Relaxed crystal structures

ZrIn2 (Cmmm), relaxed in r2SCAN:
{"group": "Cmmm", "cell": {"a": 13.718, "b": 4.33, "c": 4.481}, "sites": [["Zr", "4g", 0.3451, 0, 0], ["In", "4h", 0.176, 0, 0.5], ["In", "2c", 0.5, 0, 0.5], ["In", "2a", 0, 0, 0]]}

Nb2BeN (Cmcm), relaxed in r2SCAN:
{"group": "Cmcm", "cell": {"a": 3.215, "b": 18.232, "c": 3.236}, "sites": [["Nb", "4c", 0, 0.0782, 0.25], ["Nb", "4c", 0, 0.3177, 0.25], ["Be", "4c", 0, 0.4644, 0.25], ["N", "4c", 0, 0.1952, 0.25]]}
